Relaxed structures from a DFT study of the etch step (*O)3Si(SH) + H2O(g) → (*O)2Si(OH)(SH) + *OH (H2O breaking the Si-O back bond) on α-cristobalite SiO2(101) with 4.9 single silanols per nm²

They can include metastable forms, forms that only their symmetry keeps from distorting, and reference structures, such as a clean host or a free molecule. Many lattices were held, and may come from another functional. Learned potentials proposed many of the starting structures, and made any amorphous part.

A slab (18 H, 64 O, 1 S and 32 Si atoms), relaxed in r2SCAN+rVV10 with the first 40 atoms held:
115
Lattice="12.8567 0 0 -2.0524 12.6918 0 0 0 25" pbc="T T F"
H 7.08 2.814 6
H 3.353 5.987 6
H -0.375 9.16 6
H 8.755 12.333 6
H 1.73 0.184 6.474
H 10.859 3.357 6.474
H 7.132 6.53 6.474
H 3.405 9.703 6.474
O 5.86 1.102 7.332
O 2.133 4.275 7.332
O 11.262 7.448 7.332
O 7.535 10.621 7.332
Si 6.589 2.542 7.355
Si 2.862 5.715 7.355
Si -0.866 8.888 7.355
Si 8.264 12.061 7.355
Si 2.254 0.295 7.843
O 9.267 0.518 7.774
Si 11.383 3.467 7.843
O 5.539 3.691 7.774
Si 7.656 6.64 7.843
O 1.812 6.864 7.774
Si 3.929 9.813 7.843
O 10.941 10.037 7.774
O 0 2.816 7.898
O 9.129 5.989 7.898
O 5.402 9.162 7.898
O 1.675 12.335 7.898
Si 5.232 0.017 8.345
O 2.383 1.84 8.29
Si 1.505 3.19 8.345
O 11.512 5.013 8.29
Si 10.634 6.363 8.345
O 7.785 8.186 8.29
Si 6.907 9.536 8.345
O 4.058 11.358 8.29
O 7.806 2.577 8.414
O 4.078 5.75 8.414
O 0.351 8.923 8.414
O 9.481 12.096 8.414
Si 9.11 1.725 8.828
Si 5.379 4.888 8.846
Si 10.774 11.235 8.847
O 10.409 2.68 8.867
O 6.677 5.851 8.863
Si 1.648 8.062 8.851
O 2.953 9.018 8.869
O -0.774 12.185 8.868
O 5.291 0.62 9.848
O 1.561 3.857 9.811
O 10.706 7.042 9.803
O 6.838 10.146 9.86
O 8.962 1.121 10.32
O 5.227 4.234 10.314
O 1.447 7.449 10.331
O 10.496 10.663 10.329
O 0.266 2.095 11.218
O 9.247 5.377 11.162
Si 10.056 6.777 11.245
Si 4.686 0.371 11.327
Si 0.96 3.557 11.271
O 1.884 11.628 11.313
Si 6.353 10.031 11.409
O 3.654 1.582 11.649
O -0.123 4.692 11.645
O 9.045 7.966 11.619
O 5.521 8.646 11.584
Si 9.588 1.432 11.759
Si 5.771 4.485 11.818
Si 1.989 7.612 11.848
O -0.256 10.138 11.782
Si -1.721 10.798 11.809
O 5.487 11.312 11.882
O 11.013 0.749 12.026
O 3.475 7.002 11.991
O 9.715 2.994 12.118
O 7.252 3.872 12.057
O 5.901 6.071 12.065
O -1.544 12.35 12.227
Si 12.573 1.054 12.334
Si 8.785 4.313 12.289
O 2.084 9.173 12.254
Si 1.21 10.541 12.313
O 2.143 3.619 12.37
O 11.224 6.74 12.362
Si 4.994 7.362 12.421
O 7.641 10.036 12.385
O 5.809 0.43 12.489
Si -0.334 5.861 12.75
O 8.499 0.774 12.808
Si 3.456 2.753 12.752
O 4.746 3.731 12.818
O 0.974 6.807 12.822
Si 8.875 9.085 12.78
O 10.2 10.012 12.863
Si 4.926 12.204 13.169
H 3.779 9.686 13.445
H 8.557 1.086 13.734
O -0.108 1.711 13.813
O 9.004 4.944 13.774
O 1.089 11.13 13.817
O 5.016 7.596 14.02
H 9.919 4.946 14.096
H 0.783 1.659 14.187
O 3.088 2.119 14.208
O -0.734 5.197 14.185
O 8.52 8.382 14.198
H 8.798 7.468 14.326
H 1.925 11.066 14.317
H -0.271 4.395 14.448
H 5.753 8.079 14.408
S 4.119 10.569 14.388
H 3.65 1.411 14.536
O 7.319 0.297 14.644
H 5.039 12.517 15.448

A slab (18 H, 64 O, 1 S and 32 Si atoms), relaxed in r2SCAN+rVV10 with the first 40 atoms held:
115
Lattice="12.8567 0 0 -2.0524 12.6918 0 0 0 25" pbc="T T F"
H 7.08 2.814 6
H 3.353 5.987 6
H -0.375 9.16 6
H 8.755 12.333 6
H 1.73 0.184 6.474
H 10.859 3.357 6.474
H 7.132 6.53 6.474
H 3.405 9.703 6.474
O 5.86 1.102 7.332
O 2.133 4.275 7.332
O 11.262 7.448 7.332
O 7.535 10.621 7.332
Si 6.589 2.542 7.355
Si 2.862 5.715 7.355
Si -0.866 8.888 7.355
Si 8.264 12.061 7.355
Si 2.254 0.295 7.843
O 9.267 0.518 7.774
Si 11.383 3.467 7.843
O 5.539 3.691 7.774
Si 7.656 6.64 7.843
O 1.812 6.864 7.774
Si 3.929 9.813 7.843
O 10.941 10.037 7.774
O 0 2.816 7.898
O 9.129 5.989 7.898
O 5.402 9.162 7.898
O 1.675 12.335 7.898
Si 5.232 0.017 8.345
O 2.383 1.84 8.29
Si 1.505 3.19 8.345
O 11.512 5.013 8.29
Si 10.634 6.363 8.345
O 7.785 8.186 8.29
Si 6.907 9.536 8.345
O 4.058 11.358 8.29
O 7.806 2.577 8.414
O 4.078 5.75 8.414
O 0.351 8.923 8.414
O 9.481 12.096 8.414
O 10.413 2.662 8.844
Si 9.105 1.717 8.864
Si 5.372 4.886 8.856
O 6.677 5.84 8.86
Si 1.65 8.065 8.857
O 2.96 9.015 8.869
Si 10.772 11.242 8.851
O -0.769 12.18 8.867
O 1.611 3.899 9.785
O 10.743 7.061 9.791
O 5.287 0.558 9.87
O 6.829 10.121 9.862
O 5.149 4.276 10.338
O 8.97 1.198 10.396
O 1.451 7.522 10.372
O 10.463 10.734 10.354
O 1.69 11.488 11.129
O 0.312 2.151 11.172
Si 1.032 3.595 11.247
O 8.958 5.736 11.157
Si 10.035 6.925 11.221
O 5.776 8.105 11.228
Si 4.592 0.172 11.273
Si 6.224 9.656 11.282
O 9.213 8.271 11.535
O 3.575 1.365 11.646
O -0.038 4.735 11.625
O 9.877 3.383 11.652
Si 9.608 1.784 11.788
O 4.924 10.507 11.762
O 7.275 3.875 11.874
Si 5.731 4.314 11.851
Si 1.921 7.679 11.915
Si 10.983 10.935 11.869
O -0.474 10.138 11.972
O 10.989 0.98 12.07
Si 8.757 4.458 12.133
O 3.43 7.146 12.101
Si 12.556 1.208 12.339
O 2.254 3.59 12.311
Si 1.033 10.579 12.311
O -1.6 12.475 12.253
O 5.665 5.803 12.449
O 11.173 6.71 12.351
Si 5.009 7.258 12.4
O 1.911 9.222 12.414
O 7.367 9.939 12.415
O 3.661 12.681 12.453
Si 3.432 2.556 12.73
Si -0.369 5.848 12.746
O 4.837 3.347 12.795
Si 8.775 9.201 12.768
O 0.908 6.839 12.86
O 9.91 10.338 12.932
Si 4.59 11.479 13.018
O 8.641 1.733 13.059
H 8.396 0.862 13.428
H 6.74 11.437 13.498
O 5.995 12.046 13.627
O 8.964 4.945 13.673
O 1.03 11.439 13.695
O -0.05 1.929 13.783
O 5.214 7.994 13.828
H 9.844 4.806 14.047
H 0.863 1.887 14.115
O 2.956 1.889 14.142
O -0.754 5.118 14.148
O 8.456 8.36 14.119
H 3.09 0.93 14.193
H 6.107 8.023 14.196
H 3.327 9.485 14.207
H -0.428 4.216 14.268
H 8.92 7.531 14.283
H 1.806 11.27 14.275
S 3.762 10.609 14.791

A slab (18 H, 64 O, 1 S and 32 Si atoms), relaxed in r2SCAN+rVV10 with the first 40 atoms held:
115
Lattice="12.8567 0 0 -2.0524 12.6918 0 0 0 25" pbc="T T F"
H 7.08 2.814 6
H 3.353 5.987 6
H -0.375 9.16 6
H 8.755 12.333 6
H 1.73 0.184 6.474
H 10.859 3.357 6.474
H 7.132 6.53 6.474
H 3.405 9.703 6.474
O 5.86 1.102 7.332
O 2.133 4.275 7.332
O 11.262 7.448 7.332
O 7.535 10.621 7.332
Si 6.589 2.542 7.355
Si 2.862 5.715 7.355
Si -0.866 8.888 7.355
Si 8.264 12.061 7.355
Si 2.254 0.295 7.843
O 9.267 0.518 7.774
Si 11.383 3.467 7.843
O 5.539 3.691 7.774
Si 7.656 6.64 7.843
O 1.812 6.864 7.774
Si 3.929 9.813 7.843
O 10.941 10.037 7.774
O 0 2.816 7.898
O 9.129 5.989 7.898
O 5.402 9.162 7.898
O 1.675 12.335 7.898
Si 5.232 0.017 8.345
O 2.383 1.84 8.29
Si 1.505 3.19 8.345
O 11.512 5.013 8.29
Si 10.634 6.363 8.345
O 7.785 8.186 8.29
Si 6.907 9.536 8.345
O 4.058 11.358 8.29
O 7.806 2.577 8.414
O 4.078 5.75 8.414
O 0.351 8.923 8.414
O 9.481 12.096 8.414
Si 9.11 1.722 8.849
Si 1.646 8.061 8.845
O 10.41 2.679 8.864
Si 5.379 4.893 8.854
O 6.68 5.85 8.865
O 2.952 9.016 8.87
Si 10.779 11.238 8.853
O -0.772 12.191 8.866
O 5.25 0.62 9.844
O 1.546 3.845 9.817
O 10.676 7.024 9.813
O 6.897 10.157 9.838
O 1.412 7.433 10.314
O 10.561 10.67 10.348
O 8.946 1.158 10.352
O 5.2 4.329 10.359
O 0.161 2.137 11.227
O 9.195 5.373 11.196
Si 9.997 6.779 11.248
Si 4.619 0.42 11.315
Si 0.895 3.579 11.263
Si 6.275 9.971 11.315
O 5.451 8.575 11.366
O 1.745 11.723 11.372
O 3.629 1.659 11.626
O -0.157 4.758 11.604
O 8.989 7.988 11.586
O 5.299 11.213 11.66
Si 1.922 7.643 11.831
Si 9.464 1.408 11.868
Si 5.694 4.554 11.888
Si 11.088 10.846 11.87
O 3.387 6.994 12.026
O -0.305 10.189 12.026
O 10.928 0.78 12.112
O 7.166 3.937 12.124
O 9.58 2.98 12.221
O 2.078 9.21 12.164
Si 8.71 4.334 12.348
O 5.807 6.125 12.259
O -1.621 12.407 12.27
O 5.794 0.456 12.43
Si 12.483 1.11 12.37
O 2.055 3.635 12.389
O 11.155 6.762 12.379
Si 4.892 7.449 12.386
O 7.466 9.971 12.407
Si 1.227 10.569 12.385
Si -0.388 5.891 12.739
O 8.416 0.666 12.843
Si 3.381 2.787 12.762
O 0.888 6.89 12.829
Si 8.776 9.088 12.762
O 10.051 10.08 12.846
Si 5.103 12.35 12.811
O 4.65 3.784 12.856
O -0.148 1.809 13.826
O 8.931 5.036 13.804
O 4.868 8.02 13.917
O 1.446 11.073 13.909
H 0.752 1.751 14.181
O 3.011 2.1 14.191
H 9.83 4.99 14.16
O -0.724 5.185 14.169
H 8.677 7.407 14.238
O 8.477 8.349 14.174
H -0.385 4.292 14.306
H 5.668 8.435 14.264
H 3.576 1.395 14.524
H 1.71 10.339 14.514
H 3.663 11.251 14.591
H 3.313 8.675 14.827
S 4.961 11.561 14.761
O 2.513 8.992 15.288
H 1.983 8.202 15.441

A slab (18 H, 64 O, 1 S and 32 Si atoms), relaxed in r2SCAN+rVV10 with the first 40 atoms held:
115
Lattice="12.8567 0 0 -2.0524 12.6918 0 0 0 25" pbc="T T F"
H 7.08 2.814 6
H 3.353 5.987 6
H -0.375 9.16 6
H 8.755 12.333 6
H 1.73 0.184 6.474
H 10.859 3.357 6.474
H 7.132 6.53 6.474
H 3.405 9.703 6.474
O 5.86 1.102 7.332
O 2.133 4.275 7.332
O 11.262 7.448 7.332
O 7.535 10.621 7.332
Si 6.589 2.542 7.355
Si 2.862 5.715 7.355
Si -0.866 8.888 7.355
Si 8.264 12.061 7.355
Si 2.254 0.295 7.843
O 9.267 0.518 7.774
Si 11.383 3.467 7.843
O 5.539 3.691 7.774
Si 7.656 6.64 7.843
O 1.812 6.864 7.774
Si 3.929 9.813 7.843
O 10.941 10.037 7.774
O 0 2.816 7.898
O 9.129 5.989 7.898
O 5.402 9.162 7.898
O 1.675 12.335 7.898
Si 5.232 0.017 8.345
O 2.383 1.84 8.29
Si 1.505 3.19 8.345
O 11.512 5.013 8.29
Si 10.634 6.363 8.345
O 7.785 8.186 8.29
Si 6.907 9.536 8.345
O 4.058 11.358 8.29
O 7.806 2.577 8.414
O 4.078 5.75 8.414
O 0.351 8.923 8.414
O 9.481 12.096 8.414
Si 9.11 1.723 8.846
Si 1.647 8.063 8.849
O 10.409 2.68 8.864
Si 5.378 4.893 8.855
O 6.68 5.85 8.865
O 2.953 9.016 8.869
Si 10.779 11.237 8.853
O -0.773 12.191 8.866
O 5.261 0.624 9.842
O 1.54 3.84 9.819
O 10.667 7.022 9.815
O 6.897 10.155 9.84
O 8.949 1.148 10.345
O 1.416 7.461 10.329
O 10.56 10.668 10.347
O 5.198 4.32 10.357
O 0.139 2.132 11.223
O 9.172 5.374 11.194
Si 9.983 6.775 11.248
Si 4.602 0.393 11.296
Si 0.881 3.572 11.261
Si 6.269 9.957 11.313
O 1.739 11.687 11.303
O 5.459 8.554 11.357
O 3.603 1.624 11.611
O -0.172 4.749 11.599
O 8.977 7.987 11.589
O 5.289 11.195 11.665
Si 9.453 1.408 11.861
Si 5.678 4.533 11.891
Si 1.909 7.65 11.857
Si 11.083 10.846 11.871
O 3.379 7.007 12.043
O -0.311 10.195 12.036
O 10.91 0.774 12.132
O 7.154 3.926 12.136
O 9.573 2.98 12.205
O 2.062 9.211 12.231
Si 8.699 4.331 12.346
O 5.785 6.102 12.268
O -1.634 12.407 12.269
O 5.758 0.417 12.435
Si 12.468 1.109 12.372
O 2.042 3.613 12.388
O 11.138 6.755 12.38
Si 4.889 7.441 12.39
O 7.455 9.974 12.412
Si 1.221 10.587 12.383
Si -0.406 5.881 12.738
O 8.384 0.677 12.824
Si 3.362 2.75 12.752
O 4.635 3.745 12.845
O 0.871 6.869 12.822
Si 8.767 9.089 12.76
O 10.042 10.08 12.845
Si 5.085 12.343 12.799
O -0.154 1.804 13.829
O 8.938 5.02 13.805
O 4.905 8.029 13.914
O 1.449 11.197 13.862
H 9.849 4.987 14.134
H 0.755 1.766 14.162
O 3 2.038 14.172
O -0.772 5.16 14.154
H 5.745 8.373 14.244
O 8.446 8.362 14.176
H -0.402 4.282 14.309
H 8.703 7.437 14.272
H 3.465 1.224 14.396
H 1.809 10.531 14.498
H 3.335 8.861 14.79
S 4.899 11.562 14.76
H 6.227 11.616 14.955
O 2.529 9.147 15.255
H 2.799 9.247 16.172

A slab (18 H, 64 O, 1 S and 32 Si atoms), relaxed in r2SCAN+rVV10 with the first 40 atoms held:
115
Lattice="12.8567 0 0 -2.0524 12.6918 0 0 0 25" pbc="T T F"
H 7.08 2.814 6
H 3.353 5.987 6
H -0.375 9.16 6
H 8.755 12.333 6
H 1.73 0.184 6.474
H 10.859 3.357 6.474
H 7.132 6.53 6.474
H 3.405 9.703 6.474
O 5.86 1.102 7.332
O 2.133 4.275 7.332
O 11.262 7.448 7.332
O 7.535 10.621 7.332
Si 6.589 2.542 7.355
Si 2.862 5.715 7.355
Si -0.866 8.888 7.355
Si 8.264 12.061 7.355
Si 2.254 0.295 7.843
O 9.267 0.518 7.774
Si 11.383 3.467 7.843
O 5.539 3.691 7.774
Si 7.656 6.64 7.843
O 1.812 6.864 7.774
Si 3.929 9.813 7.843
O 10.941 10.037 7.774
O 0 2.816 7.898
O 9.129 5.989 7.898
O 5.402 9.162 7.898
O 1.675 12.335 7.898
Si 5.232 0.017 8.345
O 2.383 1.84 8.29
Si 1.505 3.19 8.345
O 11.512 5.013 8.29
Si 10.634 6.363 8.345
O 7.785 8.186 8.29
Si 6.907 9.536 8.345
O 4.058 11.358 8.29
O 7.806 2.577 8.414
O 4.078 5.75 8.414
O 0.351 8.923 8.414
O 9.481 12.096 8.414
Si 5.382 4.893 8.845
Si 9.107 1.719 8.851
O 10.407 2.677 8.865
O 6.68 5.853 8.865
Si 1.651 8.064 8.854
O 2.953 9.021 8.865
Si 10.779 11.238 8.853
O -0.773 12.191 8.867
O 5.22 0.653 9.828
O 1.536 3.827 9.827
O 10.661 7.007 9.822
O 6.904 10.193 9.822
O 8.921 1.138 10.347
O 5.226 4.291 10.335
O 1.47 7.475 10.348
O 10.56 10.662 10.346
O 0.079 2.165 11.243
O 9.172 5.378 11.244
Si 4.583 0.452 11.296
Si 0.862 3.583 11.269
Si 9.984 6.781 11.263
O 5.434 8.578 11.265
Si 6.251 9.977 11.279
O 1.766 11.72 11.348
O 3.579 1.674 11.629
O -0.16 4.794 11.588
O 8.98 7.998 11.589
O 5.26 11.199 11.652
Si 9.42 1.377 11.87
Si 5.696 4.556 11.858
Si 1.943 7.694 11.884
Si 11.071 10.86 11.871
O 10.879 0.743 12.119
O 3.415 7.076 12.139
O -0.32 10.222 12.053
O 9.555 2.952 12.203
O 7.149 3.922 12.191
O 5.829 6.132 12.164
O 2.065 9.26 12.243
O -1.651 12.425 12.25
O 5.792 0.527 12.372
Si 12.429 1.111 12.372
O 2.005 3.607 12.415
Si 8.708 4.312 12.377
O 11.143 6.779 12.393
Si 4.959 7.479 12.362
O 7.429 9.977 12.385
Si 1.203 10.621 12.411
Si -0.387 5.916 12.737
Si 8.745 9.112 12.744
Si 3.361 2.802 12.781
O 4.634 3.813 12.822
O 0.886 6.908 12.829
O 10.025 10.093 12.843
Si 5.036 12.34 12.786
O 8.358 0.654 12.853
O -0.212 1.783 13.841
O 8.957 4.948 13.857
O 5.201 8.077 13.858
O 1.28 11.189 13.921
O 3.131 2.162 14.245
H 6.138 2.471 14.219
H 9.879 4.936 14.159
O -0.748 5.19 14.152
H 6.123 8.1 14.159
O 8.372 8.385 14.154
H 0.646 1.627 14.259
H -0.318 4.348 14.341
H 4.889 10.198 14.26
H 2.164 11.311 14.302
H 8.83 7.566 14.374
H 3.955 1.941 14.72
S 4.644 11.459 14.676
O 5.858 1.92 14.963
H 6.284 2.309 15.734

A slab (18 H, 64 O, 1 S and 32 Si atoms), relaxed in r2SCAN+rVV10 with the first 40 atoms held:
115
Lattice="12.8567 0 0 -2.0524 12.6918 0 0 0 25" pbc="T T F"
H 7.08 2.814 6
H 3.353 5.987 6
H -0.375 9.16 6
H 8.755 12.333 6
H 1.73 0.184 6.474
H 10.859 3.357 6.474
H 7.132 6.53 6.474
H 3.405 9.703 6.474
O 5.86 1.102 7.332
O 2.133 4.275 7.332
O 11.262 7.448 7.332
O 7.535 10.621 7.332
Si 6.589 2.542 7.355
Si 2.862 5.715 7.355
Si -0.866 8.888 7.355
Si 8.264 12.061 7.355
Si 2.254 0.295 7.843
O 9.267 0.518 7.774
Si 11.383 3.467 7.843
O 5.539 3.691 7.774
Si 7.656 6.64 7.843
O 1.812 6.864 7.774
Si 3.929 9.813 7.843
O 10.941 10.037 7.774
O 0 2.816 7.898
O 9.129 5.989 7.898
O 5.402 9.162 7.898
O 1.675 12.335 7.898
Si 5.232 0.017 8.345
O 2.383 1.84 8.29
Si 1.505 3.19 8.345
O 11.512 5.013 8.29
Si 10.634 6.363 8.345
O 7.785 8.186 8.29
Si 6.907 9.536 8.345
O 4.058 11.358 8.29
O 7.806 2.577 8.414
O 4.078 5.75 8.414
O 0.351 8.923 8.414
O 9.481 12.096 8.414
Si 5.382 4.896 8.846
Si 9.102 1.716 8.858
O 10.405 2.67 8.868
O 6.68 5.853 8.862
Si 1.65 8.065 8.852
O 2.953 9.021 8.863
Si 10.782 11.237 8.855
O -0.773 12.194 8.864
O 5.249 0.642 9.837
O 1.513 3.838 9.822
O 10.642 7.024 9.816
O 6.972 10.182 9.815
O 5.215 4.313 10.342
O 1.453 7.476 10.341
O 8.879 1.121 10.358
O 10.6 10.667 10.354
H 5.32 11.968 10.949
O -0.035 2.253 11.238
O 5.442 8.557 11.241
Si 6.228 9.967 11.227
Si 4.555 0.542 11.296
Si 0.798 3.642 11.251
O 9.074 5.49 11.251
Si 9.938 6.861 11.254
O 5.137 11.152 11.434
O 1.761 11.806 11.407
O 3.5 1.756 11.514
O -0.191 4.886 11.541
O 8.969 8.113 11.56
Si 9.353 1.454 11.886
Si 5.652 4.582 11.876
Si 1.913 7.733 11.876
Si 11.054 10.938 11.889
O 9.526 3.045 12.093
O 3.381 7.115 12.137
O 10.797 0.806 12.177
O 7.108 3.957 12.21
O 5.78 6.15 12.217
O 2.031 9.307 12.188
O -0.334 10.343 12.173
O -1.711 12.519 12.203
O 5.716 0.769 12.389
Si 12.353 1.187 12.375
O 1.931 3.649 12.408
Si 8.663 4.382 12.363
O 11.093 6.841 12.389
Si 4.924 7.512 12.375
O 7.351 10.035 12.391
Si 1.221 10.682 12.451
Si 3.294 2.834 12.719
Si -0.431 5.98 12.716
Si 8.7 9.204 12.734
O 4.561 3.844 12.809
O 0.84 6.975 12.826
O 9.967 10.203 12.841
O 8.274 0.811 12.897
Si 6.813 0.543 13.552
O -0.247 1.848 13.842
O 5.123 8.177 13.84
H 4.929 11.016 13.771
O 8.941 4.967 13.853
O 1.415 11.195 13.972
O -0.791 5.226 14.116
O 8.348 8.464 14.139
H 0.633 1.717 14.22
O 3.041 2.123 14.153
H 9.864 4.953 14.151
H 6.027 8.231 14.18
H -0.35 4.389 14.307
H 2.319 11.267 14.305
O 4.597 11.779 14.257
H 6.445 2.94 14.428
H 8.849 7.681 14.388
H 3.822 1.851 14.658
S 6.399 1.83 15.185

A slab (18 H, 64 O, 1 S and 32 Si atoms), relaxed in r2SCAN+rVV10 with the first 40 atoms held:
115
Lattice="12.8567 0 0 -2.0524 12.6918 0 0 0 25" pbc="T T F"
H 7.08 2.814 6
H 3.353 5.987 6
H -0.375 9.16 6
H 8.755 12.333 6
H 1.73 0.184 6.474
H 10.859 3.357 6.474
H 7.132 6.53 6.474
H 3.405 9.703 6.474
O 5.86 1.102 7.332
O 2.133 4.275 7.332
O 11.262 7.448 7.332
O 7.535 10.621 7.332
Si 6.589 2.542 7.355
Si 2.862 5.715 7.355
Si -0.866 8.888 7.355
Si 8.264 12.061 7.355
Si 2.254 0.295 7.843
O 9.267 0.518 7.774
Si 11.383 3.467 7.843
O 5.539 3.691 7.774
Si 7.656 6.64 7.843
O 1.812 6.864 7.774
Si 3.929 9.813 7.843
O 10.941 10.037 7.774
O 0 2.816 7.898
O 9.129 5.989 7.898
O 5.402 9.162 7.898
O 1.675 12.335 7.898
Si 5.232 0.017 8.345
O 2.383 1.84 8.29
Si 1.505 3.19 8.345
O 11.512 5.013 8.29
Si 10.634 6.363 8.345
O 7.785 8.186 8.29
Si 6.907 9.536 8.345
O 4.058 11.358 8.29
O 7.806 2.577 8.414
O 4.078 5.75 8.414
O 0.351 8.923 8.414
O 9.481 12.096 8.414
Si 5.382 4.896 8.846
Si 9.102 1.716 8.853
O 10.406 2.67 8.868
O 6.681 5.851 8.863
Si 1.65 8.067 8.859
O 2.955 9.02 8.863
Si 10.776 11.239 8.852
O -0.771 12.188 8.866
O 5.293 0.61 9.848
O 1.528 3.81 9.838
O 10.654 7.026 9.814
O 6.969 10.175 9.817
O 8.873 1.119 10.346
O 5.212 4.313 10.342
O 10.53 10.688 10.347
O 1.448 7.52 10.365
H 5.294 11.923 10.936
O 0.002 2.18 11.233
O 9.099 5.456 11.221
O 5.47 8.523 11.248
Si 6.238 9.946 11.236
Si 4.589 0.471 11.296
Si 0.831 3.572 11.272
Si 9.957 6.831 11.251
O 5.133 11.117 11.442
O 1.753 11.752 11.366
O 3.541 1.695 11.489
O -0.159 4.807 11.587
O 8.976 8.067 11.575
Si 9.362 1.439 11.869
Si 5.663 4.56 11.876
Si 1.906 7.73 11.91
Si 11.031 10.895 11.873
O -0.355 10.265 12.025
O 10.8 0.759 12.129
O 9.56 3.027 12.09
O 3.383 7.118 12.131
O 7.127 3.937 12.179
O 5.771 6.121 12.247
Si 8.683 4.359 12.34
O 1.997 9.288 12.323
O -1.702 12.463 12.268
O 5.711 0.636 12.435
Si 12.348 1.135 12.37
O 1.958 3.531 12.441
O 11.116 6.79 12.378
Si 4.929 7.495 12.386
O 7.371 10.011 12.387
Si 1.164 10.666 12.424
Si 3.35 2.749 12.711
Si -0.417 5.926 12.733
Si 8.701 9.161 12.744
O 4.584 3.793 12.804
O 0.853 6.92 12.838
O 8.277 0.828 12.879
O 9.979 10.149 12.85
Si 6.853 0.485 13.575
O 12.543 1.831 13.834
O 8.942 4.96 13.829
O 5.108 8.166 13.849
H 4.642 10.951 13.85
O 1.289 11.237 13.933
O 3.211 1.945 14.123
H 9.861 4.944 14.139
O -0.797 5.192 14.139
O 8.341 8.423 14.147
H 1.135 12.175 14.09
H 6.007 8.269 14.189
H 0.521 1.664 14.286
H -0.401 4.33 14.312
O 4.778 11.764 14.346
H 6.66 2.932 14.432
H 8.789 7.598 14.363
H 4.033 1.915 14.649
S 6.447 1.831 15.173

A slab (18 H, 64 O, 1 S and 32 Si atoms), relaxed in r2SCAN+rVV10 with the first 40 atoms held:
115
Lattice="12.8567 0 0 -2.0524 12.6918 0 0 0 25" pbc="T T F"
H 7.08 2.814 6
H 3.353 5.987 6
H -0.375 9.16 6
H 8.755 12.333 6
H 1.73 0.184 6.474
H 10.859 3.357 6.474
H 7.132 6.53 6.474
H 3.405 9.703 6.474
O 5.86 1.102 7.332
O 2.133 4.275 7.332
O 11.262 7.448 7.332
O 7.535 10.621 7.332
Si 6.589 2.542 7.355
Si 2.862 5.715 7.355
Si -0.866 8.888 7.355
Si 8.264 12.061 7.355
Si 2.254 0.295 7.843
O 9.267 0.518 7.774
Si 11.383 3.467 7.843
O 5.539 3.691 7.774
Si 7.656 6.64 7.843
O 1.812 6.864 7.774
Si 3.929 9.813 7.843
O 10.941 10.037 7.774
O 0 2.816 7.898
O 9.129 5.989 7.898
O 5.402 9.162 7.898
O 1.675 12.335 7.898
Si 5.232 0.017 8.345
O 2.383 1.84 8.29
Si 1.505 3.19 8.345
O 11.512 5.013 8.29
Si 10.634 6.363 8.345
O 7.785 8.186 8.29
Si 6.907 9.536 8.345
O 4.058 11.358 8.29
O 7.806 2.577 8.414
O 4.078 5.75 8.414
O 0.351 8.923 8.414
O 9.481 12.096 8.414
Si 9.104 1.717 8.86
O 10.407 2.673 8.863
Si 5.381 4.893 8.85
O 6.681 5.849 8.863
Si 1.649 8.063 8.853
O 2.954 9.027 8.876
Si 10.782 11.239 8.853
O -0.77 12.192 8.866
O 5.23 0.655 9.827
O 1.525 3.829 9.824
O 10.656 7.014 9.82
O 6.913 10.173 9.824
O 5.199 4.309 10.345
O 1.45 7.475 10.341
O 8.908 1.147 10.361
O 10.603 10.665 10.352
O 0.01 2.193 11.226
O 9.14 5.414 11.239
O 5.607 8.337 11.188
Si 4.591 0.5 11.298
Si 0.822 3.594 11.253
Si 9.974 6.803 11.263
Si 6.248 9.827 11.252
H 4.185 10.668 11.284
O 1.944 11.686 11.41
O 3.44 1.609 11.56
O -0.179 4.822 11.561
O 8.987 8.038 11.586
O 5.06 10.877 11.636
Si 9.387 1.406 11.889
Si 5.678 4.467 11.884
Si 1.947 7.671 11.871
Si 11.089 10.904 11.881
O 7.156 3.859 12.117
O 3.425 7.053 12.065
O -0.278 10.32 12.105
O 10.836 0.745 12.153
O 9.581 2.988 12.178
O 2.081 9.24 12.234
O -1.67 12.474 12.24
O 5.785 6.006 12.342
O 5.749 0.79 12.373
Si 12.382 1.142 12.372
O 1.965 3.6 12.401
Si 8.688 4.321 12.356
O 11.138 6.8 12.391
Si 4.974 7.396 12.361
O 7.399 9.995 12.373
Si 1.268 10.624 12.45
Si 3.29 2.735 12.733
Si -0.399 5.924 12.731
Si 8.74 9.155 12.738
O 4.609 3.667 12.792
O 0.889 6.904 12.826
O 10.024 10.137 12.833
O 8.327 0.726 12.896
Si 6.849 0.534 13.523
H 4.896 11.031 13.701
O -0.234 1.827 13.833
O 8.901 4.976 13.831
O 5.113 8.154 13.789
O 1.407 11.168 13.966
O -0.745 5.183 14.139
H 0.647 1.704 14.213
O 3 2.07 14.184
H 9.8 4.916 14.185
H 6 8.22 14.167
O 8.385 8.439 14.155
O 4.598 11.778 14.242
H -0.353 4.315 14.293
H 2.305 11.284 14.308
H 8.807 7.596 14.356
H 3.767 1.797 14.707
S 6.411 1.964 15.039
H 6.883 1.167 16.011
